Relaxed point defects in BaS2 (C2/c)

Each is one defect in a periodic cell, named by the atoms that it adds and removes. Nearby atoms may have rearranged, and its site needn't be the most stable one. Unless it was free, the lattice is the bulk crystal's, which may come from another functional.

Ba in place of one S atom (Ba17S31, charge -4), loosely relaxed in r2SCAN:
48
Lattice="0 9.5715 0 9.3514 4.7858 -0.0038 -0.7396 4.7858 -15.985" pbc="T T T"
S 5.712 13.425 -15.853
S 0.717 11.31 -15.846
Ba 0.451 6.527 -14
Ba 3.397 8.088 -13.96
Ba 2.946 12.728 -13.947
Ba 7.671 14.966 -13.82
Ba 6.902 9.77 -13.567
S 0.706 8.952 -12.258
S 0.452 4.17 -12.176
S 2.881 5.633 -12.143
S 5.302 6.695 -12.089
S 7.548 12.409 -12.06
S 2.877 10.247 -11.953
S 5.026 11.372 -11.98
S 7.587 17.21 -11.717
Ba 5.299 13.809 -10.182
Ba 0.581 6.589 -10.141
Ba 0.638 11.315 -10.114
Ba 5.182 8.98 -9.987
S 2.817 7.867 -8.17
S 7.499 10.315 -8.206
S 2.861 12.673 -8.207
S 7.514 14.992 -8.149
S 1.024 4.14 -7.892
S 5.703 6.498 -7.834
S 1.008 8.925 -7.812
S 5.688 11.367 -7.825
Ba 3.189 5.499 -5.986
Ba 7.89 7.913 -6.03
Ba 3.342 10.177 -5.925
Ba 8.005 12.515 -5.871
S 0.751 11.304 -4.203
S 5.402 13.622 -4.203
S 0.988 6.602 -4.108
S 5.672 8.997 -4.149
S 3.391 7.81 -3.997
S 8.306 5.509 -3.852
S 7.97 10.135 -3.939
S 3.585 3.09 -3.826
Ba 0.988 4.298 -2.219
Ba 5.691 6.64 -2.243
Ba 1.223 8.866 -2.101
Ba 5.723 11.144 -1.997
S 3.262 5.492 -0.279
S 6.173 4.182 -0.169
S 3.17 10.499 -0.168
S 8.003 12.68 -0.217
S 8.269 7.606 -0.11

Ba in place of one S atom (Ba17S31, charge +1, atomic moments summing to 0.6 μB), relaxed in r2SCAN:
48
Lattice="0 9.5715 0 9.3514 4.7858 -0.0038 -0.7396 4.7858 -15.985" pbc="T T T"
S 0.795 11.24 -15.962
S 7.632 17.862 -15.968
S 5.654 13.486 -15.833
Ba 0.362 6.362 -14.187
Ba 3.29 8.182 -14.093
Ba 2.848 12.844 -14.115
Ba 7.577 15.234 -14.058
Ba 6.711 9.996 -13.518
S 0.239 8.859 -12.313
S 0.243 4.105 -12.177
S 2.927 5.726 -12.19
S 5.079 6.662 -12.222
S 7.765 12.652 -12.02
S 4.533 11.327 -11.935
S 7.606 7.742 -11.755
S 2.877 10.111 -11.642
Ba 5.264 13.847 -10.099
Ba 0.665 6.502 -10.015
Ba 0.526 11.343 -9.982
Ba 5.225 8.842 -9.857
S 2.861 12.678 -8.269
S 7.52 10.255 -8.221
S 2.824 7.775 -8.099
S 7.526 14.94 -8.146
S 1.036 4.125 -7.877
S 5.718 11.352 -7.924
S 5.722 6.428 -7.797
S 1.017 8.862 -7.846
Ba 7.986 7.816 -6.053
Ba 3.276 10.257 -6.101
Ba 3.277 5.369 -5.994
Ba 7.955 12.51 -5.982
S 5.522 8.887 -4.328
S 0.839 11.254 -4.237
S 5.519 13.581 -4.184
S 0.831 6.308 -4.119
S 3.744 7.869 -3.957
S 3.717 12.584 -3.9
S 8.417 14.999 -3.915
S 8.381 10.119 -3.722
Ba 5.971 6.51 -2.18
Ba 1.306 8.839 -2.187
Ba 5.766 11.139 -2.059
Ba 1.34 3.963 -2.023
S 3.093 10.747 -0.313
S 3.486 5.655 -0.243
S 6.332 4.024 -0.127
S 8.196 7.617 -0.004

Ba in place of one S atom (Ba17S31, charge -1, atomic moments summing to 0.6 μB), loosely relaxed in r2SCAN:
48
Lattice="0 9.5715 0 9.3514 4.7858 -0.0038 -0.7396 4.7858 -15.985" pbc="T T T"
S 0.757 11.296 -15.891
S 5.639 13.485 -15.835
Ba 0.347 6.504 -13.97
Ba 3.282 8.18 -14.024
Ba 2.919 12.649 -13.883
Ba 7.671 14.986 -13.864
Ba 6.828 9.683 -13.562
S 0.661 8.958 -12.252
S 2.863 5.659 -12.23
S 5.263 6.753 -12.192
S 7.472 12.395 -12.066
S 0.385 13.661 -12.142
S 5.011 11.359 -11.952
S 2.889 10.257 -11.864
S 7.556 17.165 -11.622
Ba 5.303 13.856 -10.183
Ba 0.56 6.572 -10.109
Ba 0.625 11.276 -10.035
Ba 5.162 8.965 -9.928
S 7.489 10.297 -8.172
S 2.872 12.721 -8.242
S 2.793 7.837 -8.131
S 7.519 14.982 -8.123
S 1.029 4.15 -7.878
S 5.692 11.391 -7.858
S 5.715 6.487 -7.808
S 0.979 8.885 -7.792
Ba 7.968 7.85 -6.068
Ba 3.239 10.3 -6.1
Ba 3.246 5.445 -6.024
Ba 7.93 12.544 -5.962
S 5.48 8.959 -4.313
S 0.803 11.259 -4.227
S 5.492 13.655 -4.208
S 0.789 6.326 -4.086
S 3.684 7.965 -3.929
S 3.686 12.661 -3.935
S 8.371 15.029 -3.885
S 8.327 10.134 -3.732
Ba 5.921 6.578 -2.157
Ba 1.205 8.873 -2.078
Ba 1.298 3.956 -1.95
Ba 5.671 11.181 -1.981
S 2.834 11.007 -0.434
S 3.401 5.67 -0.304
S 6.155 4.121 -0.182
S 8.035 12.724 -0.241
S 8.165 7.62 -0.076

Ba in place of one S atom (Ba17S31, charge -3, atomic moments summing to 0.6 μB), loosely relaxed in r2SCAN:
48
Lattice="0 9.5715 0 9.3514 4.7858 -0.0038 -0.7396 4.7858 -15.985" pbc="T T T"
S 0.762 11.331 -15.908
S 5.646 13.511 -15.862
Ba 0.34 6.508 -13.954
Ba 3.277 8.158 -13.969
Ba 2.923 12.642 -13.861
Ba 7.664 14.986 -13.828
Ba 6.852 9.653 -13.494
S 0.663 8.961 -12.251
S 2.839 5.637 -12.234
S 0.433 13.696 -12.158
S 5.228 6.721 -12.145
S 7.477 12.39 -12.062
S 2.9 10.255 -11.883
S 5.026 11.369 -11.93
S 7.539 17.138 -11.631
Ba 5.329 13.864 -10.218
Ba 0.557 6.574 -10.147
Ba 0.63 11.297 -10.1
Ba 5.165 8.951 -9.946
S 2.89 12.719 -8.263
S 7.489 10.29 -8.162
S 2.798 7.812 -8.128
S 7.549 14.981 -8.139
S 1.055 4.153 -7.876
S 5.692 11.391 -7.855
S 5.748 6.484 -7.793
S 0.989 8.882 -7.809
Ba 3.218 10.311 -6.084
Ba 3.314 5.395 -5.985
Ba 8.04 7.811 -6.017
Ba 7.899 12.587 -5.939
S 5.477 8.951 -4.317
S 0.929 11.318 -4.181
S 0.784 6.347 -4.11
S 5.587 13.659 -4.105
S 3.536 12.606 -4.011
S 8.228 15.002 -3.965
S 3.682 7.954 -3.917
S 8.325 10.153 -3.731
Ba 5.937 6.542 -2.169
Ba 1.112 8.941 -2.141
Ba 1.313 3.944 -1.98
Ba 5.59 11.252 -2.039
S 2.817 10.999 -0.438
S 3.392 5.654 -0.295
S 8.023 12.727 -0.234
S 6.145 4.124 -0.129
S 8.17 7.637 -0.091

Ba in place of one S atom (Ba17S31, charge -5, atomic moments summing to 0.6 μB), relaxed in r2SCAN:
48
Lattice="0 9.5715 0 9.3514 4.7858 -0.0038 -0.7396 4.7858 -15.985" pbc="T T T"
S 0.712 11.324 -15.834
S 5.706 13.426 -15.847
Ba 0.43 6.542 -14
Ba 3.384 8.065 -13.957
Ba 2.941 12.742 -13.977
Ba 7.663 14.965 -13.828
Ba 6.889 9.78 -13.566
S 0.714 8.963 -12.267
S 0.449 4.182 -12.175
S 2.869 5.625 -12.13
S 5.306 6.703 -12.082
S 2.897 10.266 -11.963
S 5.011 11.381 -11.971
S 7.526 12.408 -12.039
S 7.594 17.221 -11.726
Ba 5.297 13.82 -10.169
Ba 0.571 6.603 -10.123
Ba 0.648 11.327 -10.116
Ba 5.194 8.986 -9.965
S 2.821 7.854 -8.182
S 7.504 10.299 -8.203
S 2.878 12.674 -8.246
S 7.544 14.99 -8.194
S 1.048 4.143 -7.903
S 5.744 6.504 -7.847
S 1.018 8.931 -7.839
S 5.7 11.372 -7.841
Ba 7.964 7.859 -5.95
Ba 3.264 5.46 -5.934
Ba 3.311 10.208 -5.897
Ba 7.985 12.543 -5.831
S 5.664 8.985 -4.161
S 1.002 6.588 -4.122
S 0.879 11.328 -4.118
S 5.53 13.656 -4.126
S 3.393 7.812 -3.997
S 3.457 3.056 -3.931
S 8.167 5.451 -3.917
S 7.979 10.132 -3.926
Ba 1.024 4.252 -2.251
Ba 5.717 6.6 -2.28
Ba 1.148 8.892 -2.165
Ba 5.656 11.203 -2.092
S 3.247 5.479 -0.248
S 3.149 10.505 -0.152
S 7.973 12.67 -0.191
S 6.15 4.18 -0.134
S 8.263 7.598 -0.071

S in place of one Ba atom (Ba15S33, charge +2, atomic moments summing to 1.2 μB), loosely relaxed in r2SCAN:
48
Lattice="0 9.5715 0 9.3514 4.7858 -0.0038 -0.7396 4.7858 -15.985" pbc="T T T"
S 0.863 6.405 -15.798
S 5.558 8.789 -15.761
S 5.532 13.613 -15.636
S 7.303 12.528 -15.542
Ba 7.533 15.614 -14.056
Ba 2.97 7.945 -13.991
Ba 2.751 12.624 -14
S 7.44 11.46 -13.773
S 0.232 8.95 -12.34
S 4.796 10.932 -12.333
S 7.74 12.818 -12.269
S 0.189 4.064 -12.153
S 4.982 15.967 -12.052
S 3.123 5.492 -11.895
S 2.948 10.176 -11.706
S 7.807 7.998 -11.638
Ba 0.655 6.537 -10.048
Ba 5.223 13.512 -10.024
Ba 5.241 8.866 -9.93
Ba 0.68 11.246 -9.84
S 7.503 14.91 -8.263
S 2.835 7.78 -8.153
S 7.519 10.296 -8.236
S 2.84 12.619 -8.123
S 1.019 4.124 -7.899
S 5.683 6.362 -7.899
S 1.007 8.795 -7.817
S 5.669 11.245 -7.811
Ba 7.888 7.831 -6.091
Ba 3.236 5.398 -5.966
Ba 3.25 10.154 -5.976
Ba 7.874 12.612 -5.954
S 0.766 11.298 -4.269
S 0.746 6.441 -4.152
S 5.478 8.752 -4.156
S 5.434 13.613 -4.084
S 8.325 5.545 -3.853
S 3.68 7.777 -3.786
S 8.328 10.199 -3.809
S 3.642 12.585 -3.835
Ba 1.228 8.948 -2.102
Ba 5.788 11.183 -2.108
Ba 1.231 4.03 -2.05
Ba 5.864 6.413 -1.953
S 8.039 12.743 -0.478
S 3.349 5.487 -0.191
S 3.441 10.265 -0.158
S 1.472 6.459 -0.007

S in place of one Ba atom (Ba15S33, charge -2), loosely relaxed in r2SCAN:
48
Lattice="0 9.5715 0 9.3514 4.7858 -0.0038 -0.7396 4.7858 -15.985" pbc="T T T"
S 0.676 11.201 -15.972
S 5.426 8.791 -15.901
S 5.328 13.645 -15.859
S 0.662 6.423 -15.822
Ba 2.953 7.833 -14.133
Ba 2.707 12.638 -14.051
Ba 7.614 15.013 -14.034
S 0.765 9.061 -12.205
S 4.802 11.338 -12.173
S 6.963 11.404 -12.198
S 5.049 16.016 -12.246
S 0.359 13.471 -12.053
S 3.212 15.075 -11.966
S 2.838 10.05 -11.874
S 7.924 17.246 -11.747
S 8.033 13.1 -11.552
Ba 5.454 8.985 -10.26
Ba 0.713 6.452 -10.181
Ba 5.334 13.665 -10.077
Ba 0.683 11.219 -9.941
S 2.935 7.823 -8.239
S 7.592 10.254 -8.185
S 2.904 12.669 -8.142
S 7.528 15.011 -8.123
S 5.699 6.507 -7.906
S 5.732 11.243 -7.883
S 1.063 4.118 -7.826
S 1.077 8.77 -7.829
Ba 3.251 5.49 -6.009
Ba 7.888 7.844 -6.049
Ba 3.267 10.187 -6.042
Ba 7.924 12.597 -6.021
S 0.746 11.215 -4.278
S 0.744 6.441 -4.182
S 5.424 8.804 -4.198
S 5.42 13.622 -4.225
S 8.292 10.226 -3.886
S 3.617 12.623 -3.901
S 8.279 15.052 -3.909
S 3.607 7.855 -3.819
Ba 1.077 3.992 -2.031
Ba 5.843 6.435 -1.951
Ba 1.031 8.9 -1.977
Ba 5.795 11.225 -2.02
S 3.279 5.427 -0.274
S 3.277 10.277 -0.281
S 7.961 12.531 -0.294
S 7.952 7.926 -0.235

S in place of one Ba atom (Ba15S33, charge -4), loosely relaxed in r2SCAN:
48
Lattice="0 9.5715 0 9.3514 4.7858 -0.0038 -0.7396 4.7858 -15.985" pbc="T T T"
S 0.64 11.331 -15.943
S 5.348 13.786 -15.877
S 0.66 6.504 -15.762
S 5.424 9.941 -14.274
Ba 2.983 12.512 -14.068
Ba 2.916 7.959 -14.03
Ba 7.587 15.058 -14.02
S 5.057 16.069 -12.214
S 0.412 8.9 -12.131
S 3.229 5.519 -11.968
S 0.493 13.418 -12.031
S 4.911 11.399 -11.824
S 7.924 12.782 -11.744
S 8.005 17.285 -11.69
S 3.185 10.27 -11.614
Ba 0.71 6.397 -10.113
Ba 5.525 8.897 -10.078
Ba 5.414 13.811 -9.977
Ba 0.742 11.202 -9.894
S 2.973 7.747 -8.209
S 2.958 12.709 -8.179
S 7.621 10.256 -8.132
S 7.608 15.047 -8.107
S 5.771 11.28 -7.853
S 1.112 4.116 -7.791
S 5.79 6.526 -7.782
S 1.115 8.719 -7.839
Ba 3.224 10.266 -6.002
Ba 7.884 12.702 -5.896
Ba 3.395 5.38 -5.806
Ba 8.091 7.758 -5.847
S 5.431 8.822 -4.277
S 0.75 6.497 -4.166
S 1.012 11.321 -4.154
S 5.662 4.199 -4.023
S 3.348 12.535 -3.99
S 7.99 5.416 -3.919
S 8.293 10.286 -3.851
S 3.605 7.932 -3.789
Ba 5.568 11.272 -2.233
Ba 1.093 4 -2.087
Ba 0.927 9.085 -2.061
Ba 5.845 6.52 -2.002
S 3.189 5.503 -0.322
S 7.886 12.533 -0.343
S 7.946 8.026 -0.23
S 3.262 10.321 -0.162
S 6.119 4.027 -0.032

S in place of one Ba atom (Ba15S33, charge +1, atomic moments summing to 0.6 μB), loosely relaxed in r2SCAN:
48
Lattice="0 9.5715 0 9.3514 4.7858 -0.0038 -0.7396 4.7858 -15.985" pbc="T T T"
S 0.869 6.412 -15.824
S 5.547 8.786 -15.786
S 5.525 13.638 -15.621
S 7.298 12.553 -15.536
Ba 2.995 7.921 -14.017
Ba 2.697 12.627 -13.972
Ba 7.54 15.706 -14.016
S 7.432 11.475 -13.776
S 0.252 8.945 -12.356
S 4.781 10.973 -12.302
S 7.749 12.836 -12.275
S 0.226 13.575 -12.124
S 4.982 16.003 -12.061
S 3.138 5.492 -11.897
S 2.955 10.144 -11.698
S 7.812 7.936 -11.54
Ba 0.656 6.483 -10.09
Ba 5.219 13.551 -10.035
Ba 5.277 8.876 -9.948
Ba 0.642 11.27 -9.876
S 2.847 7.758 -8.172
S 7.52 10.308 -8.212
S 7.508 14.898 -8.233
S 2.838 12.627 -8.127
S 1.016 4.127 -7.873
S 5.69 6.368 -7.896
S 1.017 8.779 -7.841
S 5.668 11.269 -7.809
Ba 7.886 7.823 -6.09
Ba 3.24 5.403 -5.972
Ba 3.248 10.144 -6
Ba 7.895 12.611 -5.955
S 0.774 11.296 -4.282
S 5.463 8.753 -4.161
S 0.743 6.425 -4.149
S 5.439 13.619 -4.099
S 8.326 5.555 -3.846
S 3.667 7.774 -3.784
S 8.32 10.171 -3.829
S 3.647 12.587 -3.845
Ba 1.21 8.946 -2.088
Ba 5.808 11.203 -2.088
Ba 1.222 4.024 -2.045
Ba 5.856 6.413 -1.925
S 8.034 12.706 -0.518
S 3.334 5.487 -0.187
S 3.437 10.235 -0.167
S 1.453 6.461 -0.019

S in place of one Ba atom (Ba15S33, charge -1, atomic moments summing to 0.6 μB), loosely relaxed in r2SCAN:
48
Lattice="0 9.5715 0 9.3514 4.7858 -0.0038 -0.7396 4.7858 -15.985" pbc="T T T"
S 0.692 11.222 -15.97
S 5.451 8.82 -15.862
S 0.679 6.392 -15.809
S 5.381 13.634 -15.775
Ba 2.958 7.807 -14.173
Ba 2.705 12.645 -14.076
Ba 7.655 15.125 -14.025
S 6.961 11.215 -12.623
S 0.82 9.065 -12.153
S 4.982 11.347 -12.208
S 5.05 16.01 -12.229
S 0.345 13.525 -12.097
S 2.803 10.031 -11.975
S 3.223 15.045 -11.964
S 7.891 12.812 -11.789
S 7.904 17.353 -11.727
Ba 0.752 6.47 -10.153
Ba 5.348 8.918 -10.175
Ba 5.31 13.741 -9.998
Ba 0.699 11.259 -9.924
S 7.569 10.267 -8.265
S 2.935 7.834 -8.228
S 2.893 12.679 -8.144
S 7.546 15.025 -8.149
S 5.723 6.519 -7.881
S 5.716 11.253 -7.914
S 1.056 4.141 -7.841
S 1.074 8.778 -7.83
Ba 3.238 5.502 -5.967
Ba 7.902 7.879 -6.038
Ba 3.269 10.205 -6.007
Ba 7.905 12.599 -6.014
S 0.736 11.23 -4.251
S 0.719 6.446 -4.157
S 5.415 8.798 -4.172
S 5.414 13.63 -4.187
S 8.267 5.497 -3.895
S 8.27 10.229 -3.861
S 3.607 12.64 -3.861
S 3.597 7.859 -3.783
Ba 1.072 4 -2.003
Ba 1.03 8.901 -1.99
Ba 5.788 11.239 -2.013
Ba 5.845 6.449 -1.927
S 3.29 5.443 -0.265
S 3.283 10.235 -0.275
S 7.971 12.556 -0.286
S 7.962 7.85 -0.052

S in place of one Ba atom (Ba15S33, charge -3, atomic moments summing to 0.6 μB), loosely relaxed in r2SCAN:
48
Lattice="0 9.5715 0 9.3514 4.7858 -0.0038 -0.7396 4.7858 -15.985" pbc="T T T"
S 0.66 11.297 -15.938
S 5.358 13.755 -15.858
S 0.686 6.512 -15.783
S 5.431 9.939 -14.291
Ba 2.936 7.958 -14.023
Ba 2.985 12.496 -14.036
Ba 7.599 15.058 -14
S 5.069 16.062 -12.218
S 0.437 8.903 -12.145
S 0.514 13.406 -12.029
S 3.241 15.084 -11.972
S 4.955 11.38 -11.842
S 7.942 12.814 -11.725
S 8.02 17.289 -11.692
S 3.214 10.275 -11.614
Ba 0.712 6.391 -10.145
Ba 5.537 8.885 -10.097
Ba 5.407 13.798 -9.986
Ba 0.738 11.178 -9.911
S 2.958 7.781 -8.208
S 2.935 12.708 -8.155
S 7.609 10.289 -8.137
S 7.585 15.059 -8.087
S 1.084 4.117 -7.799
S 5.755 6.525 -7.774
S 1.091 8.722 -7.814
S 5.746 11.278 -7.836
Ba 3.22 10.253 -6.026
Ba 3.292 5.452 -5.891
Ba 8.003 7.843 -5.944
Ba 7.874 12.691 -5.926
S 5.413 8.829 -4.261
S 0.725 6.511 -4.151
S 0.867 11.288 -4.184
S 5.508 4.141 -4.058
S 8.127 5.482 -3.903
S 8.277 10.285 -3.86
S 3.466 12.587 -3.943
S 3.589 7.93 -3.795
Ba 1.074 4.028 -2.054
Ba 5.637 11.205 -2.136
Ba 5.838 6.538 -1.975
Ba 0.999 9.032 -1.97
S 7.915 12.522 -0.356
S 3.216 5.492 -0.341
S 7.956 8.013 -0.238
S 3.282 10.306 -0.156
S 6.149 4.027 -0.05
